Relaxed surfaces of Fe11Os5 (P4/mmm)

Miller indices refer to the conventional cell with roughly a = 5.9 Å, c = 5.9 Å. A slab's termination, or an adsorbate's site, needn't be the most stable one. Unless it was free, the lattice is the bulk crystal's, which may come from another functional.

A (110) slab (33 Fe and 15 Os atoms, net moment 100.4 μB), relaxed in r2SCAN with the first 16 atoms held:
48
Lattice="5.842 0 0 0 8.3253 0 0 0 24.8011" pbc="T T F"
Fe 0 0 11.353
Os 2.921 0 11.353
Fe 1.448 2.096 11.353
Fe 4.394 2.096 11.353
Fe 0 4.163 11.353
Fe 2.921 4.163 11.353
Fe 1.448 6.23 11.353
Fe 4.394 6.23 11.353
Fe 1.448 0 13.448
Fe 4.394 0 13.448
Os 0 2.081 13.434
Os 2.921 2.081 13.434
Fe 1.448 4.163 13.42
Fe 4.394 4.163 13.42
Os 0 6.244 13.434
Os 2.921 6.244 13.434
Fe 1.454 2.089 7.155
Fe 4.388 2.089 7.155
Fe 0 4.163 7.219
Fe 1.454 6.237 7.155
Fe 4.388 6.237 7.155
Fe 0 0 7.252
Fe 2.921 0 7.251
Os 2.921 4.163 7.364
Fe 1.453 0 9.255
Fe 4.389 0 9.255
Os 0 2.078 9.251
Os 2.921 2.073 9.271
Fe 1.43 4.163 9.328
Fe 4.412 4.163 9.328
Os 0 6.247 9.251
Os 2.921 6.252 9.271
Fe 0 0 15.522
Fe 2.921 0 15.516
Fe 1.44 2.069 15.527
Fe 4.402 2.069 15.527
Fe 0 4.163 15.523
Os 2.921 4.163 15.527
Fe 1.44 6.257 15.527
Fe 4.402 6.257 15.527
Os 0 2.051 17.522
Os 2.921 2.118 17.482
Os 2.921 6.207 17.482
Os 0 6.274 17.522
Fe 1.486 0 17.654
Fe 4.356 0 17.654
Fe 1.417 4.163 17.703
Fe 4.425 4.163 17.703

A (101) slab (33 Fe and 15 Os atoms, net moment 100.5 μB), relaxed in r2SCAN with the first 16 atoms held:
48
Lattice="5.8869 0 0 0 8.2936 0 0 0 24.7651" pbc="T T F"
Fe 1.461 4.097 11.337
Fe 4.425 4.097 11.337
Os 0 2.026 11.353
Fe 2.943 2.026 11.353
Fe 0 6.173 11.353
Os 2.943 6.173 11.353
Fe 1.461 8.248 11.369
Fe 4.425 8.248 11.369
Fe 1.461 1.994 13.424
Fe 4.425 1.994 13.424
Os 0 4.083 13.426
Os 2.943 4.083 13.426
Fe 1.461 6.173 13.428
Fe 4.425 6.173 13.428
Fe 0 8.23 13.426
Os 2.943 8.23 13.426
Fe 1.48 8.29 7.148
Fe 4.407 8.29 7.148
Fe 0 2.067 7.244
Fe 1.435 4.137 7.181
Fe 4.452 4.137 7.181
Fe 2.943 6.198 7.228
Os 0 6.22 7.303
Os 2.943 2.081 7.353
Fe 1.448 2.069 9.299
Fe 4.439 2.069 9.299
Fe 0 4.117 9.285
Os 2.943 4.129 9.254
Fe 1.463 6.182 9.279
Fe 4.424 6.182 9.279
Os 0 8.271 9.277
Os 2.943 8.271 9.268
Fe 0 2.005 15.51
Os 2.943 1.988 15.496
Fe 1.46 4.061 15.525
Fe 4.427 4.061 15.525
Os 0 6.128 15.523
Fe 2.943 6.14 15.485
Fe 1.446 8.215 15.47
Fe 4.441 8.215 15.47
Os 2.943 8.232 17.437
Os 2.943 4.004 17.491
Fe 0 4.067 17.55
Os 0 8.142 17.46
Fe 1.419 1.972 17.636
Fe 4.468 1.972 17.636
Fe 1.528 6.105 17.623
Fe 4.359 6.105 17.623

A (100) slab (22 Fe and 10 Os atoms, net moment 68.5 μB), relaxed in r2SCAN with the first 16 atoms held:
32
Lattice="5.842 0 0 0 5.8869 0 0 0 24.6923" pbc="T T F"
Os 0 0 10.133
Os 2.921 0 10.133
Fe 0 2.943 10.133
Os 2.921 2.943 10.133
Fe 1.448 1.461 11.615
Fe 4.394 1.461 11.615
Fe 1.448 4.425 11.615
Fe 4.394 4.425 11.615
Fe 0 0 13.077
Fe 2.921 0 13.077
Os 0 2.943 13.077
Os 2.921 2.943 13.077
Fe 1.448 1.461 14.538
Fe 4.394 1.461 14.538
Fe 1.448 4.425 14.538
Fe 4.394 4.425 14.538
Os 0 2.943 7.233
Fe 0 0 7.25
Fe 2.921 0 7.268
Os 2.921 2.943 7.32
Fe 1.428 1.471 8.607
Fe 4.414 1.471 8.607
Fe 1.428 4.416 8.607
Fe 4.414 4.416 8.607
Fe 0 2.943 15.998
Os 2.921 2.943 16.013
Os 0 0 16.068
Os 2.921 0 16.086
Fe 1.379 1.587 17.447
Fe 4.463 1.587 17.447
Fe 1.379 4.3 17.447
Fe 4.463 4.3 17.447

A (001) slab (22 Fe and 10 Os atoms, net moment 70.6 μB), relaxed in r2SCAN with the first 16 atoms held:
32
Lattice="5.8869 0 0 0 5.8869 0 0 0 24.6165" pbc="T T F"
Fe 0 0 10.111
Os 2.943 0 10.111
Os 0 2.943 10.111
Os 2.943 2.943 10.111
Fe 1.461 1.461 11.584
Fe 4.425 1.461 11.584
Fe 1.461 4.425 11.584
Fe 4.425 4.425 11.584
Fe 0 0 13.032
Os 2.943 0 13.032
Os 0 2.943 13.032
Fe 2.943 2.943 13.032
Fe 1.461 1.461 14.48
Fe 4.425 1.461 14.48
Fe 1.461 4.425 14.48
Fe 4.425 4.425 14.48
Fe 0 0 7.089
Fe 2.943 2.943 7.227
Os 2.943 0 7.288
Os 0 2.943 7.288
Fe 1.45 1.45 8.605
Fe 4.437 1.45 8.605
Fe 1.45 4.437 8.605
Fe 4.437 4.437 8.605
Fe 0 0 15.946
Os 2.943 0 15.964
Os 0 2.943 15.964
Os 2.943 2.943 16.036
Fe 1.387 1.387 17.37
Fe 4.5 1.387 17.37
Fe 1.387 4.5 17.37
Fe 4.5 4.5 17.37

A (211) slab (55 Fe and 25 Os atoms, net moment 169.5 μB), relaxed in r2SCAN with the first 32 atoms held:
80
Lattice="8.2936 0 0 0.0635 10.1703 0 0 0 25.2083" pbc="T T F"
Fe 2.122 0.818 10.815
Fe 6.236 0.822 10.818
Os 2.121 3.368 10.808
Fe 6.268 3.368 10.808
Fe 2.121 5.919 10.801
Fe 6.3 5.915 10.799
Os 2.153 8.454 10.808
Fe 6.3 8.454 10.808
Fe 0.046 2.524 12.026
Fe 4.196 2.497 12.007
Os 0.063 5.059 12.008
Os 4.21 5.059 12.008
Fe 0.081 7.594 11.99
Fe 4.224 7.621 12.009
Os 0.095 10.144 12.008
Fe 4.242 10.144 12.008
Fe 2.121 1.665 13.208
Os 6.268 1.665 13.208
Fe 2.121 4.203 13.218
Fe 6.3 4.2 13.216
Fe 2.153 6.75 13.208
Os 6.3 6.75 13.208
Fe 2.185 9.297 13.199
Fe 6.299 9.3 13.201
Fe 0.046 0.832 14.41
Fe 4.196 0.805 14.391
Fe 0.063 3.355 14.409
Os 4.21 3.355 14.409
Fe 0.081 5.879 14.407
Fe 4.224 5.905 14.426
Os 0.095 8.441 14.409
Os 4.242 8.441 14.409
Fe 4.135 0.922 7.239
Fe 0.008 0.974 7.208
Fe 4.207 6.035 7.218
Fe 4.186 3.478 7.331
Fe 0.071 6.051 7.263
Os 8.286 3.534 7.418
Os 8.342 8.592 7.354
Os 4.253 8.562 7.476
Fe 2.106 2.494 8.319
Fe 2.14 5.044 8.348
Os 6.285 5.053 8.346
Fe 2.096 7.569 8.32
Fe 2.151 10.115 8.342
Fe 6.22 2.497 8.37
Fe 6.345 7.561 8.404
Os 6.274 10.131 8.361
Os 0.046 1.679 9.615
Os 4.163 1.68 9.604
Fe 4.198 4.227 9.584
Fe 0.055 4.256 9.65
Fe 0.078 6.751 9.621
Os 4.202 6.766 9.619
Fe 0.075 9.293 9.622
Fe 4.223 9.335 9.7
Fe 6.318 2.5 15.542
Fe 2.102 2.51 15.58
Os 2.155 5.046 15.607
Fe 6.294 5.044 15.601
Fe 2.19 7.577 15.6
Fe 6.285 7.563 15.59
Os 2.191 10.119 15.584
Fe 6.334 10.122 15.6
Os 4.229 1.711 16.813
Fe 0.047 4.236 16.845
Os 0.085 6.776 16.819
Os 0.05 1.693 16.874
Fe 4.244 4.276 16.88
Fe 4.228 6.777 16.862
Fe 0.107 9.34 16.892
Fe 4.302 9.306 16.883
Os 6.289 3.058 17.824
Fe 2.141 3.28 17.828
Fe 2.167 0.708 17.948
Os 6.351 8.179 17.863
Fe 2.201 8.357 17.852
Fe 6.259 0.545 17.981
Fe 6.314 5.651 17.956
Fe 2.147 5.797 17.97

A (112) slab (55 Fe and 25 Os atoms, net moment 171.2 μB), relaxed in r2SCAN with the first 32 atoms held:
80
Lattice="8.3253 0 0 0 10.1705 0 0 0 25.1692" pbc="T T F"
Fe 0 2.495 10.768
Fe 4.163 2.472 10.785
Fe 0 5.034 10.787
Os 4.163 5.034 10.787
Fe 0 7.572 10.806
Fe 4.163 7.595 10.789
Fe 0 10.119 10.787
Fe 4.163 10.119 10.787
Fe 2.096 0.78 11.972
Fe 6.23 0.78 11.972
Os 2.081 3.33 11.983
Os 6.244 3.33 11.983
Fe 2.067 5.88 11.993
Fe 6.258 5.88 11.993
Os 2.081 8.415 11.983
Os 6.244 8.415 11.983
Os 0 1.626 13.178
Fe 4.163 1.626 13.178
Fe 0 4.188 13.181
Fe 4.163 4.164 13.197
Fe 0 6.711 13.178
Fe 4.163 6.711 13.178
Fe 0 9.235 13.176
Fe 4.163 9.258 13.159
Fe 2.096 2.472 14.384
Fe 6.23 2.472 14.384
Os 2.081 5.008 14.374
Os 6.244 5.008 14.374
Fe 2.067 7.543 14.363
Fe 6.258 7.543 14.363
Os 2.081 10.093 14.374
Os 6.244 10.093 14.374
Fe 2.081 2.427 7.19
Fe 6.245 2.427 7.19
Fe 2.072 7.512 7.19
Fe 6.254 7.512 7.19
Os 2.071 4.963 7.339
Os 6.255 4.963 7.339
Os 2.037 10.044 7.401
Os 6.289 10.044 7.401
Fe 4.163 0.828 8.332
Fe 0 3.377 8.344
Fe 4.163 3.372 8.32
Fe 4.163 5.939 8.314
Os 0 8.467 8.345
Fe 4.163 8.468 8.316
Fe 0 0.886 8.382
Fe 0 5.911 8.353
Os 2.094 1.663 9.585
Os 6.232 1.663 9.585
Fe 2.066 4.186 9.593
Fe 6.26 4.186 9.593
Os 2.089 6.744 9.603
Os 6.236 6.744 9.603
Fe 2.11 9.281 9.638
Fe 6.215 9.281 9.638
Fe 4.163 0.784 15.547
Fe 4.163 3.303 15.549
Fe 0 5.894 15.464
Os 4.163 8.396 15.541
Fe 0 0.764 15.57
Fe 0 3.321 15.554
Fe 4.163 5.824 15.552
Fe 0 8.401 15.556
Os 2.078 1.569 16.781
Os 6.247 1.569 16.781
Fe 2.101 4.07 16.826
Fe 6.224 4.07 16.826
Os 2.058 6.623 16.78
Os 6.268 6.623 16.78
Fe 2.051 9.177 16.843
Fe 6.274 9.177 16.843
Os 0 5.25 17.732
Fe 4.163 0.003 17.798
Fe 0 0.107 17.847
Fe 4.163 5.066 17.814
Fe 4.163 2.581 17.868
Fe 0 2.676 17.86
Fe 4.163 7.652 17.875
Fe 0 7.772 17.906

A (210) slab (44 Fe and 20 Os atoms, net moment 138.3 μB), relaxed in r2SCAN with the first 24 atoms held:
64
Lattice="5.842 0 0 0 13.1635 0 0 0 24.9108" pbc="T T F"
Fe 1.448 3.286 10.495
Fe 4.394 3.286 10.495
Os 0 5.265 11.139
Os 2.921 5.265 11.139
Fe 0 11.847 11.139
Os 2.921 11.847 11.139
Fe 1.448 0.672 11.802
Fe 4.394 0.672 11.802
Fe 1.448 7.244 11.784
Fe 4.394 7.244 11.784
Fe 0 2.633 12.455
Fe 2.921 2.633 12.455
Os 0 9.214 12.455
Os 2.921 9.214 12.455
Fe 1.448 4.594 13.109
Fe 4.394 4.594 13.109
Fe 1.448 11.184 13.127
Fe 4.394 11.184 13.127
Os 0 0 13.772
Os 2.921 0 13.772
Fe 0 6.582 13.772
Os 2.921 6.582 13.772
Fe 1.448 1.979 14.416
Fe 4.394 1.979 14.416
Fe 0 13.038 7.336
Fe 2.921 13.041 7.352
Fe 1.448 1.95 7.804
Fe 4.394 1.95 7.804
Fe 1.473 8.505 7.985
Fe 4.369 8.505 7.985
Fe 0 3.929 8.497
Os 0 10.491 8.5
Os 2.921 3.871 8.629
Os 2.921 10.513 8.556
Fe 1.451 5.933 9.072
Fe 4.391 5.933 9.072
Fe 1.439 12.483 9.174
Fe 4.403 12.483 9.174
Os 0 1.323 9.815
Os 2.921 1.304 9.825
Fe 0 7.871 9.83
Fe 2.921 7.869 9.834
Fe 1.437 9.859 10.452
Fe 4.405 9.859 10.452
Fe 1.444 8.57 14.436
Fe 4.398 8.57 14.436
Os 0 3.946 15.128
Os 2.921 3.979 15.108
Fe 0 10.519 15.071
Fe 2.921 10.529 15.078
Fe 1.417 12.444 15.71
Fe 4.425 12.444 15.71
Fe 1.433 5.951 15.846
Fe 4.409 5.951 15.846
Os 2.921 7.983 16.308
Fe 0 1.226 16.44
Os 2.921 1.229 16.358
Os 0 8.008 16.354
Fe 1.448 3.153 17.009
Fe 4.394 3.153 17.009
Fe 1.484 9.974 17.095
Fe 4.358 9.974 17.095
Os 0 11.897 17.624
Os 2.921 12.087 17.582

A (201) slab (44 Fe and 20 Os atoms, net moment 137.3 μB), relaxed in r2SCAN with the first 24 atoms held:
64
Lattice="5.8869 0 0 0 13.0832 0 0 0 24.8946" pbc="T T F"
Fe 1.461 1.933 10.491
Fe 4.425 1.933 10.491
Os 0 6.501 11.133
Os 2.943 6.501 11.133
Fe 0 13.043 11.133
Os 2.943 13.043 11.133
Fe 1.461 4.519 11.793
Fe 4.425 4.519 11.793
Fe 1.461 11.07 11.775
Fe 4.425 11.07 11.775
Fe 0 2.568 12.447
Os 2.943 2.568 12.447
Os 0 9.11 12.447
Fe 2.943 9.11 12.447
Fe 1.461 0.618 13.101
Fe 4.425 0.618 13.101
Fe 1.461 7.15 13.119
Fe 4.425 7.15 13.119
Fe 0 5.177 13.762
Os 2.943 5.177 13.762
Os 0 11.719 13.762
Os 2.943 11.719 13.762
Fe 1.461 3.203 14.404
Fe 4.425 3.203 14.404
Os 0 11.841 7.334
Fe 2.943 11.971 7.353
Fe 1.433 9.848 7.829
Fe 4.454 9.848 7.829
Fe 1.538 3.217 7.941
Fe 4.349 3.217 7.941
Os 0 1.268 8.528
Fe 0 7.881 8.519
Os 2.943 1.237 8.585
Os 2.943 7.936 8.624
Fe 1.478 5.874 9.062
Fe 4.409 5.874 9.062
Fe 1.437 12.377 9.21
Fe 4.45 12.377 9.21
Os 0 3.923 9.791
Fe 2.943 3.912 9.813
Fe 0 10.409 9.839
Os 2.943 10.435 9.811
Fe 1.453 8.486 10.493
Fe 4.434 8.486 10.493
Fe 1.469 9.734 14.427
Fe 4.418 9.734 14.427
Fe 2.943 1.228 15.06
Os 0 1.255 15.066
Os 2.943 7.738 15.113
Fe 0 7.791 15.083
Fe 1.437 12.374 15.732
Fe 4.45 12.374 15.732
Fe 1.423 5.805 15.836
Fe 4.464 5.805 15.836
Os 0 3.71 16.317
Os 2.943 3.794 16.28
Fe 0 10.445 16.415
Os 2.943 10.418 16.36
Fe 1.4 8.479 16.945
Fe 4.486 8.479 16.945
Fe 1.544 1.801 17.095
Fe 4.342 1.801 17.095
Os 2.943 12.736 17.578
Fe 0 13.027 17.593

A (102) slab (44 Fe and 20 Os atoms, net moment 138.6 μB), relaxed in r2SCAN with the first 28 atoms held:
64
Lattice="5.8869 0 0 0 13.1435 0 0 0 24.8464" pbc="T T F"
Fe 1.461 4.549 10.454
Fe 4.425 4.549 10.454
Fe 1.461 11.132 10.477
Fe 4.425 11.132 10.477
Os 0 6.532 11.115
Os 2.943 6.532 11.115
Os 0 13.103 11.115
Fe 2.943 13.103 11.115
Fe 1.461 1.931 11.753
Fe 4.425 1.931 11.753
Fe 1.461 8.514 11.776
Fe 4.425 8.514 11.776
Fe 0 3.895 12.423
Os 2.943 3.895 12.423
Fe 0 10.467 12.423
Os 2.943 10.467 12.423
Fe 1.461 5.859 13.093
Fe 4.425 5.859 13.093
Fe 1.461 12.419 13.07
Fe 4.425 12.419 13.07
Os 0 1.258 13.731
Os 2.943 1.258 13.731
Os 0 7.83 13.731
Fe 2.943 7.83 13.731
Fe 1.461 3.241 14.393
Fe 4.425 3.241 14.393
Fe 1.461 9.801 14.369
Fe 4.425 9.801 14.369
Fe 0 1.082 7.333
Os 2.943 1.226 7.396
Fe 1.426 3.202 7.828
Fe 4.46 3.202 7.828
Fe 1.425 9.863 7.942
Fe 4.462 9.863 7.942
Fe 2.943 5.169 8.491
Os 2.943 11.84 8.511
Os 0 5.167 8.581
Os 0 11.834 8.568
Fe 1.482 7.197 9.051
Fe 4.405 7.197 9.051
Fe 1.459 0.644 9.212
Fe 4.428 0.644 9.212
Fe 0 2.585 9.82
Os 2.943 2.62 9.801
Fe 0 9.149 9.796
Os 2.943 9.153 9.811
Fe 0 11.781 15.04
Os 2.943 11.76 15.013
Fe 0 5.224 15.055
Os 2.943 5.191 15.059
Fe 1.471 0.582 15.699
Fe 4.416 0.582 15.699
Fe 1.501 7.163 15.79
Fe 4.386 7.163 15.79
Os 0 9.167 16.241
Os 0 2.566 16.304
Os 2.943 9.25 16.256
Fe 2.943 2.511 16.447
Fe 1.448 4.501 16.925
Fe 4.438 4.501 16.925
Fe 1.407 11.147 17.048
Fe 4.48 11.147 17.048
Fe 0 0.152 17.54
Os 2.943 13.044 17.54
